Relaxed structures: I-42d ZnSiAs2(110) on Pbca ZnAs(010)

2 cells of ZnSiAs2(110) on 2 of ZnAs(010), with [1-10] along [001]; the film is strained by +3.9% and −4.8% in the plane and −0.6% along its normal. The learned potential PET-MAD placed the film on the substrate, for up to three pairs of terminations. DFT then relaxed up to 6 Å on each side of the interface, with the rest of the substrate held and the rest of the film rigid, and the same atoms of each slab alone.

The interface (104 As, 24 Si and 80 Zn atoms), relaxed in r2SCAN+rVV10:
208
Lattice="0 7.5307 0 -11.3219 0 0 0 0 60.48" pbc="T T F"
As -9.291 0.744 6.625
As -3.63 0.744 6.625
As -6.458 3.019 6.624
As -0.797 3.019 6.624
Zn -8.083 4.708 7.312
Zn -2.422 4.708 7.312
Zn -10.914 6.588 7.307
Zn -5.253 6.588 7.307
As -10.535 4.324 7.967
As -4.874 4.324 7.967
As -7.705 6.973 7.967
As -2.044 6.973 7.967
Zn -5.723 1.324 8.259
Zn -0.062 1.324 8.259
Zn -8.55 2.435 8.259
Zn -2.889 2.435 8.259
Zn -5.845 4.753 10.192
Zn -0.184 4.753 10.192
Zn -8.674 6.544 10.193
Zn -3.013 6.544 10.193
As -10.53 0.77 10.5
As -4.869 0.77 10.5
As -7.699 2.996 10.501
As -2.038 2.996 10.501
As -9.269 4.53 11.544
As -3.608 4.53 11.544
As -6.438 6.766 11.544
As -0.777 6.766 11.544
Zn -8.271 1.005 11.846
Zn -2.61 1.005 11.846
Zn -11.102 2.761 11.846
Zn -5.441 2.761 11.846
Zn -8.271 4.77 13.781
Zn -2.61 4.77 13.781
Zn -11.102 6.526 13.781
Zn -5.441 6.526 13.781
As -9.269 0.765 14.083
As -3.608 0.765 14.083
As -6.438 3.001 14.083
As -0.777 3.001 14.083
As -10.545 4.53 15.151
As -4.884 4.53 15.151
As -7.714 6.766 15.151
As -2.053 6.766 15.151
Zn -5.881 1.005 15.453
Zn -0.22 1.005 15.453
Zn -8.712 2.761 15.453
Zn -3.051 2.761 15.453
Zn -5.881 4.77 17.388
Zn -0.22 4.77 17.388
Zn -8.712 6.526 17.388
Zn -3.051 6.526 17.388
As -10.545 0.765 17.691
As -4.884 0.765 17.691
As -7.714 3.001 17.691
As -2.053 3.001 17.691
As -9.269 4.53 18.758
As -3.608 4.53 18.758
As -6.438 6.766 18.758
As -0.777 6.766 18.758
Zn -8.271 1.005 19.061
Zn -2.61 1.005 19.061
Zn -11.102 2.761 19.061
Zn -5.441 2.761 19.061
Zn -8.271 4.77 20.996
Zn -2.61 4.77 20.996
Zn -11.102 6.526 20.996
Zn -5.441 6.526 20.996
As -9.269 0.765 21.298
As -3.608 0.765 21.298
As -6.438 3.001 21.298
As -0.777 3.001 21.298
As -10.545 4.53 22.366
As -4.884 4.53 22.366
As -7.714 6.766 22.366
As -2.053 6.766 22.366
Zn -5.881 1.005 22.668
Zn -0.22 1.005 22.668
Zn -8.712 2.761 22.668
Zn -3.051 2.761 22.668
Zn -5.881 4.77 24.603
Zn -0.22 4.77 24.603
Zn -8.712 6.526 24.603
Zn -3.051 6.526 24.603
As -10.545 0.765 24.905
As -4.884 0.765 24.905
As -7.714 3.001 24.905
As -2.053 3.001 24.905
As -3.623 4.536 25.916
As -9.273 4.528 26.004
As -6.422 6.75 25.972
As -0.773 6.753 25.981
Zn -8.224 0.994 26.238
Zn -11.088 2.79 26.232
Zn -5.431 2.778 26.235
Zn -2.614 0.988 26.255
Zn -2.776 4.715 28.188
Zn -10.958 6.471 28.186
Zn -5.412 6.479 28.223
As -9.223 0.734 28.447
As -6.452 3.01 28.397
As -0.862 3.099 28.396
Zn -8.371 4.505 28.358
As -3.599 0.724 28.517
As -7.676 6.676 29.409
As -1.979 6.719 29.441
Zn -0.24 1.054 29.576
As -4.911 4.461 29.591
Zn -5.769 1.103 29.69
As -10.614 4.426 29.694
Zn -3.097 2.748 29.864
Zn -9.519 2.111 30.556
Zn -6.069 4.644 31.791
Si -0.504 4.555 31.843
As -7.533 6.553 31.86
As -1.657 6.675 31.947
Si -6.146 0.9 31.97
Zn -0.193 1.193 31.99
As -7.637 2.736 31.983
As -1.995 2.805 31.964
As -4.725 0.924 33.849
As -10.433 4.642 33.777
Zn -8.988 6.527 33.824
Si -3.332 6.588 33.778
Si -8.922 2.854 33.938
As -4.744 4.706 33.859
As -10.318 0.978 34.024
Zn -3.271 2.826 33.971
As -1.923 6.604 35.716
Zn -6.105 0.916 35.844
As -7.52 2.87 35.823
Si -6.101 4.727 35.818
Zn -0.433 4.718 35.822
As -7.576 6.547 35.842
Si -0.469 0.919 35.852
As -1.872 2.795 35.919
As -10.388 0.903 37.751
As -4.718 0.974 37.841
Zn -8.932 2.818 37.791
Si -3.28 2.823 37.799
As -10.38 4.739 37.841
As -4.727 4.669 37.751
Si -8.941 6.588 37.799
Zn -3.271 6.583 37.791
As -1.887 2.854 39.715
As -7.548 6.619 39.715
Si -6.11 0.939 39.76
Zn -0.441 0.934 39.764
As -7.559 2.786 39.806
Zn -6.102 4.699 39.764
Si -0.449 4.704 39.76
As -1.898 6.551 39.806
As -4.727 0.903 41.682
Si -8.941 2.823 41.731
Zn -3.271 2.818 41.723
As -10.388 4.669 41.682
Zn -8.932 6.583 41.723
Si -3.28 6.588 41.731
As -10.38 0.974 41.773
As -4.718 4.739 41.773
As -7.548 2.854 43.647
As -1.887 6.619 43.647
Zn -6.102 0.934 43.696
Si -0.449 0.939 43.692
As -1.898 2.786 43.737
Si -6.11 4.704 43.692
Zn -0.441 4.699 43.696
As -7.559 6.551 43.737
As -10.388 0.903 45.614
As -4.727 4.669 45.614
As -4.718 0.974 45.704
Zn -8.932 2.818 45.655
Si -3.28 2.823 45.663
As -10.38 4.739 45.704
Si -8.941 6.588 45.663
Zn -3.271 6.583 45.655
Si -6.11 0.939 47.623
Zn -0.441 0.934 47.627
As -1.887 2.854 47.579
Zn -6.102 4.699 47.627
Si -0.449 4.704 47.623
As -7.548 6.619 47.579
As -7.559 2.786 47.669
As -1.898 6.551 47.669
As -4.718 0.902 49.566
As -10.415 0.977 49.625
Si -8.941 2.804 49.579
Zn -3.278 2.841 49.569
As -10.38 4.668 49.566
As -4.754 4.742 49.625
Zn -8.939 6.606 49.569
Si -3.28 6.569 49.579
As -7.512 2.826 51.469
As -1.851 6.591 51.469
Si -0.487 0.97 51.57
As -1.908 2.847 51.612
Si -6.148 4.735 51.57
As -7.569 6.612 51.612
Zn -5.992 0.948 51.687
Zn -0.331 4.713 51.687
Si -3.756 2.696 53.049
Si -9.417 6.462 53.049
Zn -9.293 2.877 53.055
Zn -3.632 6.642 53.055
As -10.565 0.872 53.579
As -4.904 4.638 53.579
As -4.852 0.953 53.909
As -10.513 4.718 53.909

The strained slab of I-42d ZnSiAs2(110) alone (48 As, 24 Si and 24 Zn atoms), relaxed in r2SCAN+rVV10:
96
Lattice="0 7.5307 0 -11.3219 0 0 0 0 35.84" pbc="T T F"
As -1.994 2.753 6.707
As -7.655 6.518 6.707
As -7.705 2.643 7.048
As -2.044 6.408 7.048
Si -6.542 0.706 7.594
Zn -0.799 0.895 7.574
Si -0.881 4.472 7.593
Zn -6.46 4.661 7.574
Zn -3.115 2.753 8.944
Zn -8.776 6.519 8.944
As -4.683 0.874 9.006
As -10.344 4.639 9.006
Si -8.947 2.743 9.052
Si -3.287 6.509 9.052
As -10.326 0.844 9.153
As -4.665 4.609 9.153
As -7.557 2.761 10.992
As -1.896 6.527 10.992
Si -0.419 0.818 11.057
Zn -6.073 0.866 11.051
As -1.853 2.684 11.069
Si -6.08 4.584 11.057
Zn -0.412 4.632 11.051
As -7.514 6.449 11.068
As -10.353 0.804 12.962
Zn -8.897 2.719 13.002
Si -3.245 2.724 13.01
As -4.692 4.57 12.962
Si -8.906 6.489 13.01
Zn -3.236 6.485 13.002
As -4.684 0.875 13.052
As -10.345 4.64 13.052
As -1.852 2.755 14.926
As -7.513 6.52 14.926
Si -6.075 0.84 14.971
Zn -0.406 0.835 14.975
As -7.524 2.687 15.017
Zn -6.067 4.601 14.975
Si -0.414 4.605 14.971
As -1.863 6.452 15.017
As -4.692 0.804 16.894
Si -8.906 2.724 16.942
Zn -3.236 2.719 16.934
As -10.353 4.57 16.894
Zn -8.897 6.485 16.934
Si -3.245 6.489 16.942
As -10.345 0.875 16.984
As -4.684 4.64 16.984
Zn -6.067 0.835 18.907
Si -0.414 0.84 18.903
As -1.863 2.687 18.949
As -7.513 2.755 18.858
Si -6.075 4.605 18.903
Zn -0.406 4.601 18.907
As -7.524 6.452 18.949
As -1.852 6.52 18.858
As -10.353 0.804 20.825
As -4.692 4.57 20.825
As -4.684 0.875 20.916
Zn -8.897 2.719 20.866
Si -3.245 2.724 20.874
As -10.345 4.64 20.916
Si -8.906 6.489 20.874
Zn -3.236 6.485 20.866
Si -6.075 0.84 22.834
Zn -0.406 0.835 22.838
As -1.852 2.755 22.79
Zn -6.067 4.601 22.838
Si -0.414 4.605 22.834
As -7.513 6.52 22.79
As -7.524 2.687 22.881
As -1.863 6.452 22.881
As -4.684 0.803 24.777
As -10.38 0.878 24.837
Si -8.906 2.705 24.79
Zn -3.243 2.742 24.78
As -10.345 4.569 24.777
As -4.719 4.643 24.837
Zn -8.904 6.508 24.78
Si -3.245 6.47 24.79
As -7.477 2.727 26.681
As -1.816 6.492 26.681
Si -0.452 0.871 26.782
As -1.873 2.748 26.823
Si -6.113 4.636 26.782
As -7.534 6.513 26.823
Zn -5.957 0.849 26.898
Zn -0.296 4.614 26.898
Si -3.721 2.598 28.261
Zn -9.258 2.778 28.266
Si -9.382 6.363 28.261
Zn -3.597 6.543 28.266
As -10.53 0.774 28.79
As -4.869 4.539 28.79
As -4.817 0.854 29.12
As -10.478 4.619 29.12
